Relaxed surfaces of Al2Ni2Si (P3m1)

Miller indices refer to the conventional cell with roughly a = 3.9 Å, c = 4.8 Å. A slab's termination, or an adsorbate's site, needn't be the most stable one. Unless it was free, the lattice is the bulk crystal's, which may come from another functional.

A (11-20) slab (8 Al, 8 Ni and 4 Si atoms), relaxed in RPBE:
20
Lattice="4.7791 0 0 0 7.0118 0 0 0 20.0524" pbc="T T F"
Al 4.655 0 6.895
Al 1.719 2.328 6.96
Si 3.155 4.589 7.033
Ni 0.745 4.677 6.993
Ni 4.093 2.352 7.088
Al 1.744 5.852 8.942
Si 3.146 1.181 8.976
Al 0.015 3.533 9.001
Ni 0.777 1.159 9.058
Ni 4.095 5.883 9.06
Ni 4.095 2.377 10.992
Ni 0.777 4.665 10.994
Al 0.015 0.027 11.051
Al 1.744 2.346 11.11
Si 3.146 4.687 11.076
Si 3.155 1.084 13.02
Ni 4.093 5.858 12.965
Ni 0.745 1.171 13.06
Al 1.719 5.833 13.092
Al 4.655 3.506 13.158

A (11-20) slab with C added as an adsorbate (16 Al, 1 C, 16 Ni and 8 Si atoms), relaxed in RPBE with the first 20 atoms held:
41
Lattice="4.7791 7.0118 0 -4.7791 7.0118 0 0 0 20.0524" pbc="T T F"
Al -0.124 7.012 5.645
Al 4.655 7.012 5.645
Ni 0.745 4.677 5.743
Al -3.06 9.339 5.71
Al 1.719 9.339 5.71
Ni 0.745 11.689 5.743
Ni -0.686 2.352 5.838
Si -1.624 4.589 5.783
Ni -0.686 9.364 5.838
Si -1.624 11.601 5.783
Al -3.035 5.852 7.692
Al 1.744 5.852 7.692
Si -1.633 8.193 7.726
Si 3.146 8.193 7.726
Ni 0.777 1.159 7.808
Al 0.015 3.533 7.751
Ni -0.684 5.883 7.81
Ni 0.777 8.171 7.808
Al 0.015 10.545 7.751
Ni -0.684 12.894 7.81
Ni -0.647 2.351 9.744
Al 1.776 9.267 9.706
Ni 0.779 11.697 9.711
Ni 0.7 4.678 9.798
Si 3.159 4.719 9.805
Al -4.683 7.049 9.793
Al -0.079 7.081 9.794
Al -3.002 9.413 9.825
Ni -0.646 9.489 9.874
Si -1.689 4.582 9.955
Ni -0.639 12.881 11.647
Al 1.746 5.93 11.703
Si 3.189 8.088 11.747
Ni 0.751 1.315 11.808
Ni -0.635 6.053 11.833
Si -1.578 8.314 11.801
Ni 0.806 8.255 11.775
Al 1.012 10.654 11.943
Al -0.191 3.528 11.976
Al -3.061 6.177 12.029
C -1.892 4.56 12.098

A (11-20) slab with C added as an adsorbate (16 Al, 1 C, 16 Ni and 8 Si atoms), relaxed in RPBE with the first 20 atoms held:
41
Lattice="4.7791 7.0118 0 -4.7791 7.0118 0 0 0 20.0524" pbc="T T F"
Al -0.124 7.012 5.645
Al 4.655 7.012 5.645
Ni 0.745 4.677 5.743
Al -3.06 9.339 5.71
Al 1.719 9.339 5.71
Ni 0.745 11.689 5.743
Ni -0.686 2.352 5.838
Si -1.624 4.589 5.783
Ni -0.686 9.364 5.838
Si -1.624 11.601 5.783
Al -3.035 5.852 7.692
Al 1.744 5.852 7.692
Si -1.633 8.193 7.726
Si 3.146 8.193 7.726
Ni 0.777 1.159 7.808
Al 0.015 3.533 7.751
Ni -0.684 5.883 7.81
Ni 0.777 8.171 7.808
Al 0.015 10.545 7.751
Ni -0.684 12.894 7.81
Ni -0.674 2.402 9.741
Si -1.632 4.702 9.783
Ni 0.777 4.672 9.753
Si 3.151 4.705 9.786
Al -4.721 7.04 9.754
Al 0.047 7.043 9.795
Al -3.033 9.389 9.809
Al 1.757 9.368 9.794
Ni 0.785 11.669 9.791
Ni -0.67 9.404 9.868
Ni 0.684 1.17 11.741
Ni -0.696 5.843 11.69
Si 3.159 8.105 11.678
Ni -0.68 12.972 11.685
Al 1.741 5.818 11.793
Si -1.783 8.043 11.764
Ni 0.864 8.165 11.793
Al -0.137 3.513 11.915
Al -3.066 5.803 11.892
Al -0.203 10.755 12.047
C -0.545 8.985 12.683

A (11-20) slab with C added as an adsorbate (16 Al, 1 C, 16 Ni and 8 Si atoms), relaxed in RPBE with the first 20 atoms held:
41
Lattice="4.7791 7.0118 0 -4.7791 7.0118 0 0 0 20.0524" pbc="T T F"
Al -0.124 7.012 5.645
Al 4.655 7.012 5.645
Ni 0.745 4.677 5.743
Al -3.06 9.339 5.71
Al 1.719 9.339 5.71
Ni 0.745 11.689 5.743
Ni -0.686 2.352 5.838
Si -1.624 4.589 5.783
Ni -0.686 9.364 5.838
Si -1.624 11.601 5.783
Al -3.035 5.852 7.692
Al 1.744 5.852 7.692
Si -1.633 8.193 7.726
Si 3.146 8.193 7.726
Ni 0.777 1.159 7.808
Al 0.015 3.533 7.751
Ni -0.684 5.883 7.81
Ni 0.777 8.171 7.808
Al 0.015 10.545 7.751
Ni -0.684 12.894 7.81
Si 3.125 4.747 9.705
Ni -0.666 9.368 9.698
Ni -0.664 2.387 9.798
Si -1.646 4.665 9.814
Ni 0.743 4.679 9.75
Al -4.741 7.031 9.784
Al 0.005 7.028 9.801
Al 1.748 9.364 9.82
Ni 0.761 11.651 9.778
Al -3.008 9.397 9.85
Ni -0.693 5.773 11.734
Si 3.122 8.082 11.695
Ni -0.714 12.857 11.677
Al 1.712 5.89 11.848
Ni 0.726 8.213 11.75
Ni 0.664 1.046 11.877
Al -3.094 5.667 11.871
Si -1.568 7.915 11.942
Al -0.915 10.461 11.935
Al 0.269 3.48 11.977
C -2.727 9.396 12.129

A (11-20) slab (16 Al, 16 Ni and 8 Si atoms), relaxed in RPBE with the first 20 atoms held:
40
Lattice="4.7791 7.0118 0 -4.7791 7.0118 0 0 0 20.0524" pbc="T T F"
Al -0.124 7.012 5.645
Al 4.655 7.012 5.645
Ni 0.745 4.677 5.743
Al -3.06 9.339 5.71
Al 1.719 9.339 5.71
Ni 0.745 11.689 5.743
Ni -0.686 2.352 5.838
Si -1.624 4.589 5.783
Ni -0.686 9.364 5.838
Si -1.624 11.601 5.783
Al -3.035 5.852 7.692
Al 1.744 5.852 7.692
Si -1.633 8.193 7.726
Si 3.146 8.193 7.726
Ni 0.777 1.159 7.808
Al 0.015 3.533 7.751
Ni -0.684 5.883 7.81
Ni 0.777 8.171 7.808
Al 0.015 10.545 7.751
Ni -0.684 12.894 7.81
Ni -0.688 2.374 9.732
Ni 0.774 4.661 9.749
Ni -0.688 9.387 9.73
Si -1.635 4.688 9.81
Si 3.144 4.69 9.806
Al -4.76 7.038 9.796
Al 0.016 7.039 9.796
Ni 0.774 11.672 9.751
Al -3.037 9.356 9.854
Al 1.742 9.356 9.856
Ni -0.686 5.855 11.711
Ni -0.687 12.869 11.71
Ni 0.743 1.168 11.804
Al -3.059 5.829 11.824
Al 1.721 5.833 11.825
Si -1.628 8.086 11.759
Si 3.153 8.088 11.755
Ni 0.74 8.18 11.803
Al -0.135 3.5 11.896
Al -0.156 10.512 11.896

A (11-20) slab with O added as an adsorbate (16 Al, 16 Ni, 1 O and 8 Si atoms), relaxed in RPBE with the first 20 atoms held:
41
Lattice="4.7791 7.0118 0 -4.7791 7.0118 0 0 0 20.0524" pbc="T T F"
Al -0.124 7.012 5.645
Al 4.655 7.012 5.645
Ni 0.745 4.677 5.743
Al -3.06 9.339 5.71
Al 1.719 9.339 5.71
Ni 0.745 11.689 5.743
Ni -0.686 2.352 5.838
Si -1.624 4.589 5.783
Ni -0.686 9.364 5.838
Si -1.624 11.601 5.783
Al -3.035 5.852 7.692
Al 1.744 5.852 7.692
Si -1.633 8.193 7.726
Si 3.146 8.193 7.726
Ni 0.777 1.159 7.808
Al 0.015 3.533 7.751
Ni -0.684 5.883 7.81
Ni 0.777 8.171 7.808
Al 0.015 10.545 7.751
Ni -0.684 12.894 7.81
Ni 0.791 4.667 9.728
Ni -0.676 9.39 9.749
Ni 0.777 11.674 9.738
Al -0.016 0.035 9.779
Ni -0.668 2.411 9.786
Si -1.613 4.697 9.845
Si 3.141 4.691 9.839
Al 0.065 7.033 9.807
Al -3.016 9.341 9.812
Al 1.76 9.362 9.84
Ni -0.718 5.932 11.717
Si -1.616 8.123 11.741
Ni -0.665 12.886 11.705
Ni 0.759 1.124 11.78
Al -3.058 5.849 11.784
Si 3.162 8.093 11.81
Ni 0.775 8.207 11.791
Al 0.092 3.428 11.915
Al 1.743 5.822 11.923
Al -0.073 10.53 11.897
O 0.688 4.749 12.935

A (11-20) slab with O added as an adsorbate (16 Al, 16 Ni, 1 O and 8 Si atoms), relaxed in RPBE with the first 20 atoms held:
41
Lattice="4.7791 7.0118 0 -4.7791 7.0118 0 0 0 20.0524" pbc="T T F"
Al -0.124 7.012 5.645
Al 4.655 7.012 5.645
Ni 0.745 4.677 5.743
Al -3.06 9.339 5.71
Al 1.719 9.339 5.71
Ni 0.745 11.689 5.743
Ni -0.686 2.352 5.838
Si -1.624 4.589 5.783
Ni -0.686 9.364 5.838
Si -1.624 11.601 5.783
Al -3.035 5.852 7.692
Al 1.744 5.852 7.692
Si -1.633 8.193 7.726
Si 3.146 8.193 7.726
Ni 0.777 1.159 7.808
Al 0.015 3.533 7.751
Ni -0.684 5.883 7.81
Ni 0.777 8.171 7.808
Al 0.015 10.545 7.751
Ni -0.684 12.894 7.81
Ni -0.688 2.378 9.729
Ni 0.771 4.654 9.749
Ni -0.692 9.378 9.737
Si -1.638 4.693 9.813
Si 3.127 4.697 9.783
Al -4.738 7.036 9.778
Al 0.028 7.036 9.802
Al 1.739 9.36 9.846
Ni 0.773 11.661 9.78
Al -3.038 9.361 9.85
Ni -0.696 5.858 11.704
Si 3.166 8.088 11.735
Ni -0.68 12.896 11.696
Ni 0.722 1.15 11.775
Al 1.726 5.799 11.826
Si -1.647 8.118 11.783
Ni 0.856 8.106 11.768
Al -0.141 3.502 11.897
Al -3.058 5.836 11.889
Al -0.254 10.561 11.898
O -0.873 9.19 12.898
